Tetragonal RbGaCuN2 from first principles

RbGaCuN2 was built from RbScCuN2 (P-4m2; itself a randomly generated crystal) by replacing Sc by Ga.

VASP relaxed the cell in LDA, with PBE PAW potentials (N, Cu, Ga_d, Rb_sv), a 520 eV cutoff, Gaussian smearing of 0.1 eV. A copy was also relaxed with the machine-learned potential SevenNet-0.

Computing times, on virtual CPUs of a shared server
Method | k-points | One run
LDA (VASP) | 9×9×6 | 2.5 min on 1 CPU
SevenNet-0 | n/a | under 1 s on 1 CPU
One run is the wall time to compute the 5-atom cell from scratch, at fixed geometry with those k-points, plus any analysis of its bands, orbitals and charges, which differs between methods.

A machine-learned potential finds that this structure, once disturbed, distorts and gains at least 20 meV per atom. The density of states is a broadened average over interpolated bands, and can be 20% or more from the value at the Fermi level itself.

Method | Formation energy (eV/atom) | Volume per atom (Å³) | Density of states at E_F (states/eV per atom)
LDA | 0.048 | 16.56 | 0.77
SevenNet-0 | 0.138 | 17.27 | n/a

It has no band gap in LDA, and the states at the Fermi level are mainly Cu d and N p.

At 0 K, SevenNet-0 finds a vibration that is very soft or unstable. In LDA it is unstable against its elements.

{"space_group": "P-4m2 (No. 115)", "abc_angstrom": [3.662, 3.662, 6.175], "angles": [90, 90, 90], "sites": [["N", "2g", 0, 0.5, 0.1272], ["Ga", "1b", 0.5, 0.5, 0], ["Cu", "1a", 0, 0, 0], ["Rb", "1d", 0, 0, 0.5]]}